Relaxed crystal structures

Ca2ZnSn2O7 (Cmc21), relaxed in r2SCAN+rVV10:
{"group": "Cmc2_1", "cell": {"a": 19.713, "b": 5.444, "c": 5.513}, "sites": [["Zn", "4a", 0, 0.7728, 0.045], ["Ca", "8b", 0.1931, 0.7568, 0.974], ["Sn", "8b", 0.0972, 0.7452, 0.5296], ["O", "4a", 0, 0.8694, 0.4406], ["O", "8b", 0.0735, 0.4112, 0.3686], ["O", "8b", 0.1235, 0.0488, 0.7362], ["O", "8b", 0.1973, 0.6511, 0.564]]}

Sr2CaSn2O7 (Cmc21), relaxed in r2SCAN+rVV10:
{"group": "Cmc2_1", "cell": {"a": 20.617, "b": 5.616, "c": 5.694}, "sites": [["Ca", "4a", 0, 0.747, 0.042], ["Sr", "8b", 0.1884, 0.7486, 0.9591], ["Sn", "8b", 0.0955, 0.7507, 0.4947], ["O", "4a", 0, 0.8415, 0.4596], ["O", "8b", 0.0778, 0.4514, 0.2918], ["O", "8b", 0.1092, 0.0465, 0.6993], ["O", "8b", 0.1946, 0.6954, 0.5058]]}

SrCa2Sn2O7 (Cmc21), relaxed in r2SCAN+rVV10:
{"group": "Cmc2_1", "cell": {"a": 19.786, "b": 5.656, "c": 5.712}, "sites": [["Sr", "4a", 0, 0.7402, 0.035], ["Ca", "8b", 0.1911, 0.7335, 0.9485], ["Sn", "8b", 0.1028, 0.7508, 0.4962], ["O", "4a", 0, 0.8242, 0.4823], ["O", "8b", 0.0853, 0.4589, 0.2877], ["O", "8b", 0.12, 0.0447, 0.7041], ["O", "8b", 0.2023, 0.6672, 0.5323]]}

Na2Sn3O7 (P-1), relaxed in r2SCAN+rVV10:
{"group": "P-1", "cell": {"a": 8.336, "b": 8.33, "c": 6.809, "alpha": 54.97, "beta": 102.05, "gamma": 120.04}, "sites": [["Na", "2i", 0.9705, 0.7966, 0.3912], ["Na", "2i", 0.4404, 0.1545, 0.5034], ["Sn", "2i", 0.7223, 0.5814, -0.002], ["Sn", "2i", 0.4198, 0.1479, -0.0138], ["Sn", "2i", 0.8598, 0.2831, -0.0076], ["O", "2i", 0.5065, 0.5156, 0.1949], ["O", "2i", 0.367, 0.8105, 0.193], ["O", "2i", 0.0787, 0.3791, 0.1926], ["O", "2i", 0.2547, 0.1095, 0.2073], ["O", "2i", 0.7683, 0.9486, 0.2139], ["O", "2i", 0.9287, 0.6309, 0.2026], ["O", "2i", 0.6474, 0.2398, 0.1762]]}

Li2Sn3O7 (P-1), relaxed in r2SCAN+rVV10:
{"group": "P-1", "cell": {"a": 8.314, "b": 8.247, "c": 6.055, "alpha": 53.04, "beta": 102.1, "gamma": 120.03}, "sites": [["Li", "2i", 0.974, 0.8375, 0.3586], ["Li", "2i", 0.4002, 0.1206, 0.5058], ["Sn", "2i", 0.7228, 0.5757, 0.0118], ["Sn", "2i", 0.4226, 0.1566, -0.0285], ["Sn", "2i", 0.8619, 0.2941, -0.0372], ["O", "2i", 0.4973, 0.4956, 0.2289], ["O", "2i", 0.37, 0.8062, 0.2287], ["O", "2i", 0.0716, 0.3667, 0.2163], ["O", "2i", 0.2446, 0.099, 0.2251], ["O", "2i", 0.7736, 0.9463, 0.2389], ["O", "2i", 0.9268, 0.6384, 0.2386], ["O", "2i", 0.6449, 0.2299, 0.1965]]}

Na2ZrSn2O7 (P-1), relaxed in r2SCAN+rVV10:
{"group": "P-1", "cell": {"a": 8.458, "b": 8.341, "c": 6.684, "alpha": 55.58, "beta": 101.36, "gamma": 119.8}, "sites": [["Na", "2i", 0.9663, 0.8134, 0.3877], ["Na", "2i", 0.4359, 0.1477, 0.5019], ["Sn", "2i", 0.7176, 0.5755, 0.0052], ["Sn", "2i", 0.4257, 0.1529, -0.0161], ["Zr", "2i", 0.867, 0.2872, -0.0273], ["O", "2i", 0.5025, 0.5134, 0.2], ["O", "2i", 0.3715, 0.8158, 0.1975], ["O", "2i", 0.0788, 0.3781, 0.1876], ["O", "2i", 0.2515, 0.1143, 0.1984], ["O", "2i", 0.7658, 0.9536, 0.208], ["O", "2i", 0.9217, 0.6284, 0.2147], ["O", "2i", 0.6434, 0.2433, 0.1785]]}

K2Sn3O7 (P-1), relaxed in r2SCAN+rVV10:
{"group": "P-1", "cell": {"a": 8.329, "b": 8.351, "c": 7.983, "alpha": 52.62, "beta": 111.11, "gamma": 119.76}, "sites": [["K", "2i", 0.0303, 0.7621, 0.4375], ["K", "2i", 0.624, 0.8202, 0.4931], ["Sn", "2i", 0.7214, 0.573, 0.0125], ["Sn", "2i", 0.4176, 0.1403, -0.0008], ["Sn", "2i", 0.8599, 0.2837, -0.0064], ["O", "2i", 0.5341, 0.5287, 0.168], ["O", "2i", 0.3942, 0.8126, 0.1694], ["O", "2i", 0.1096, 0.3827, 0.1682], ["O", "2i", 0.2833, 0.1225, 0.18], ["O", "2i", 0.7992, 0.9587, 0.1799], ["O", "2i", 0.9608, 0.621, 0.1935], ["O", "2i", 0.6787, 0.2451, 0.1579]]}

NaLiSn3O7 (P-1), relaxed in r2SCAN+rVV10:
{"group": "P-1", "cell": {"a": 8.29, "b": 8.277, "c": 6.493, "alpha": 55.4, "beta": 100.9, "gamma": 120.15}, "sites": [["Li", "2i", 0.9703, 0.8337, 0.3385], ["Na", "2i", 0.4378, 0.1472, 0.5005], ["Sn", "2i", 0.7258, 0.5861, -0.0058], ["Sn", "2i", 0.4183, 0.1494, -0.0172], ["Sn", "2i", 0.8617, 0.287, -0.0178], ["O", "2i", 0.5033, 0.513, 0.2021], ["O", "2i", 0.3661, 0.8117, 0.2016], ["O", "2i", 0.0715, 0.3743, 0.2046], ["O", "2i", 0.2388, 0.0977, 0.2155], ["O", "2i", 0.7758, 0.9494, 0.2178], ["O", "2i", 0.9258, 0.6442, 0.2112], ["O", "2i", 0.645, 0.241, 0.1799]]}

Li2Sn3O7 (P-1), relaxed in r2SCAN+rVV10:
{"group": "P-1", "cell": {"a": 8.324, "b": 8.326, "c": 5.078, "alpha": 81.68, "beta": 79.26, "gamma": 121.13}, "sites": [["Li", "1a", 0, 0, 0], ["Li", "1f", 0.5, 0, 0.5], ["Li", "2i", 0.9699, 0.1416, 0.4884], ["Sn", "2i", 0.7128, 0.5739, 0.0413], ["Sn", "2i", 0.4208, 0.1454, -0.0205], ["Sn", "2i", 0.8606, 0.2896, -0.0276], ["O", "2i", 0.4669, 0.5682, 0.2188], ["O", "2i", 0.3389, 0.8708, 0.2307], ["O", "2i", 0.0507, 0.4235, 0.2049], ["O", "2i", 0.1878, 0.148, 0.201], ["O", "2i", 0.7422, 0.0197, 0.2414], ["O", "2i", 0.9123, 0.7137, 0.2437], ["O", "2i", 0.616, 0.2823, 0.2046]]}

Li2Sn3O7 (Pnma), relaxed in r2SCAN+rVV10:
{"group": "Pnma", "cell": {"a": 16.748, "b": 3.113, "c": 11.32}, "sites": [["Li", "4c", 0.0428, 0.25, 0.1102], ["Li", "4c", 0.2931, 0.25, 0.5294], ["Sn", "4c", 0.1097, 0.25, 0.8493], ["Sn", "4c", 0.2229, 0.25, 0.2945], ["Sn", "4c", 0.4686, 0.25, 0.8848], ["O", "4c", -0.0036, 0.25, 0.7902], ["O", "4c", 0.1126, 0.25, 0.3688], ["O", "4c", 0.2339, 0.25, 0.9139], ["O", "4c", 0.3036, 0.25, 0.6894], ["O", "4c", 0.3431, 0.25, 0.2511], ["O", "4c", 0.4142, 0.25, 0.4672], ["O", "4c", 0.457, 0.25, 0.0714]]}

Li2Sn3O7 (C2), relaxed in r2SCAN+rVV10:
{"group": "C2", "cell": {"a": 20.669, "b": 5.298, "c": 5.005, "beta": 90.29}, "sites": [["Li", "4c", 0.0236, 0, 0.2466], ["Li", "4c", 0.1375, 0.3884, 0.3038], ["Sn", "4c", 0.0589, 0.5096, 0.7536], ["Sn", "4c", 0.1394, 0.0052, 0.7452], ["Sn", "4c", 0.226, 0.5115, 0.7534], ["O", "2a", 0, 0.322, 0], ["O", "2b", 0, 0.6928, 0.5], ["O", "4c", 0.0708, 0.8329, 0.9602], ["O", "4c", 0.0748, 0.2011, 0.5162], ["O", "4c", 0.1469, 0.3413, 0.9466], ["O", "4c", 0.1481, 0.67, 0.5451], ["O", "4c", 0.2115, 0.1881, 0.5045], ["O", "4c", 0.2151, 0.845, 0.9748]]}
